Relaxed structures: Fd-3m Si(110) on P-4m2 Si3Ge(112) [diamond structure (110)]

2 cells of Si(110) on 1 of Si3Ge(112), with [001] along [1-10]; the film is strained by +1.0% and +0.7% in the plane and −0.3% along its normal. The learned potential PET-MAD placed the film on the substrate, for up to three pairs of terminations. DFT then relaxed up to 6 Å on each side of the interface, with the rest of the substrate held and the rest of the film rigid, and the same atoms of each slab alone.

The interface (Ge12H8Si84), relaxed in r2SCAN+rVV10:
104
Lattice="5.4703 0 0 0 7.7543 0 0 0 60.48" pbc="T T F"
H 3.58 1.839 6.933
H 0.528 3.796 6.918
H 3.625 5.804 6.902
H 0.485 7.722 6.945
Si 1.407 3.798 8.126
Ge 2.717 5.775 8.142
Si 2.723 1.865 8.159
Si 1.353 7.719 8.161
Si 4.115 1.853 10.046
Ge 0.006 3.818 10.054
Si 4.096 5.774 10.081
Si 5.467 7.686 10.074
Ge 2.735 1.874 11.997
Si 1.366 3.836 12.021
Si 2.737 5.747 12.002
Si 1.374 7.663 11.978
Si 0 3.805 13.934
Si 4.103 5.724 13.915
Ge 0 7.682 13.934
Si 4.103 1.885 13.954
Si 2.735 1.875 15.873
Si 1.368 3.794 15.854
Ge 2.735 5.752 15.873
Si 1.368 7.71 15.892
Si 4.103 1.865 17.792
Ge 0 3.823 17.811
Si 4.103 5.781 17.831
Si 0 7.7 17.811
Si 1.368 7.69 19.731
Ge 2.735 1.893 19.75
Si 1.368 3.851 19.769
Si 2.735 5.77 19.75
Si 4.103 1.922 21.708
Si 0 3.841 21.689
Si 4.103 5.76 21.669
Ge 0 7.718 21.689
Si 2.735 1.911 23.627
Si 1.368 3.831 23.608
Ge 2.735 5.789 23.627
Si 1.368 7.746 23.646
Si 4.098 1.885 25.549
Ge 5.469 3.842 25.565
Si 4.104 5.802 25.584
Si 0 7.723 25.565
Ge 2.734 1.901 27.509
Si 1.367 3.863 27.522
Si 2.736 5.781 27.504
Si 1.362 7.696 27.486
Si 0.001 3.849 29.442
Si 4.08 5.755 29.443
Ge 5.469 7.706 29.447
Si 4.114 1.923 29.46
Si 2.738 1.908 31.369
Si 1.367 3.839 31.37
Si 2.737 5.765 31.375
Si 1.401 7.711 31.386
Si 4.114 1.898 33.285
Si 0.004 3.832 33.291
Si 4.12 5.77 33.285
Si 0.007 7.713 33.285
Si 2.741 1.893 35.203
Si 1.383 3.833 35.203
Si 2.742 5.774 35.201
Si 1.378 7.71 35.203
Si 4.117 1.895 37.12
Si 0.004 3.834 37.12
Si 4.117 5.772 37.12
Si 0.004 7.711 37.12
Si 2.739 1.895 39.034
Si 1.381 3.834 39.034
Si 2.739 5.773 39.034
Si 1.381 7.711 39.034
Si 4.117 1.895 40.948
Si 0.004 3.834 40.948
Si 4.117 5.772 40.948
Si 0.004 7.711 40.948
Si 2.739 1.895 42.862
Si 1.381 3.834 42.862
Si 2.739 5.773 42.862
Si 1.381 7.711 42.862
Si 4.117 1.895 44.776
Si 0.004 3.834 44.776
Si 4.117 5.772 44.776
Si 0.004 7.711 44.776
Si 2.739 1.895 46.69
Si 1.381 3.834 46.69
Si 2.739 5.773 46.69
Si 1.381 7.711 46.69
Si 4.118 1.9 48.596
Si 0.002 3.839 48.596
Si 4.118 5.777 48.596
Si 0.002 7.716 48.596
Si 2.735 1.903 50.501
Si 1.385 3.841 50.501
Si 2.735 5.78 50.501
Si 1.385 7.718 50.501
Si 4.13 1.907 52.388
Si 5.458 3.847 52.388
Si 4.13 5.784 52.388
Si 5.458 7.724 52.388
H 3.28 1.908 53.618
H 0.839 3.848 53.616
H 3.28 5.785 53.618
H 0.839 7.725 53.616

The strained slab of Fd-3m Si(110) alone (H4Si48), relaxed in r2SCAN+rVV10:
52
Lattice="5.4703 0 0 0 7.7543 0 0 0 35.84" pbc="T T F"
Si 1.238 3.825 6.713
Si 1.238 7.702 6.713
Si 2.356 1.886 7.391
Si 2.356 5.763 7.391
Si 4.165 1.885 8.808
Si 0.025 3.823 8.756
Si 4.165 5.762 8.808
Si 0.025 7.7 8.756
Si 2.724 1.884 10.713
Si 1.364 3.823 10.698
Si 2.724 5.761 10.713
Si 1.364 7.7 10.698
Si 4.112 1.884 12.627
Si 0 3.822 12.626
Si 4.112 5.761 12.627
Si 0 7.7 12.626
Si 2.735 1.884 14.54
Si 1.377 3.822 14.54
Si 2.735 5.761 14.54
Si 1.377 7.699 14.54
Si 4.112 1.884 16.454
Si 0 3.822 16.454
Si 4.112 5.761 16.454
Si 0 7.7 16.454
Si 2.735 1.884 18.368
Si 1.377 3.822 18.369
Si 2.735 5.761 18.368
Si 1.377 7.699 18.369
Si 4.112 1.884 20.282
Si 0 3.822 20.282
Si 4.112 5.761 20.282
Si 0 7.7 20.282
Si 2.735 1.884 22.196
Si 1.377 3.822 22.196
Si 2.735 5.761 22.196
Si 1.377 7.699 22.196
Si 4.114 1.889 24.103
Si 5.468 3.827 24.102
Si 4.114 5.766 24.103
Si 5.468 7.704 24.102
Si 2.731 1.892 26.007
Si 1.381 3.83 26.007
Si 2.731 5.769 26.007
Si 1.381 7.707 26.007
Si 4.127 1.896 27.894
Si 5.454 3.835 27.894
Si 4.127 5.773 27.894
Si 5.454 7.713 27.894
H 3.276 1.896 29.124
H 0.835 3.837 29.122
H 3.276 5.773 29.124
H 0.835 7.714 29.122
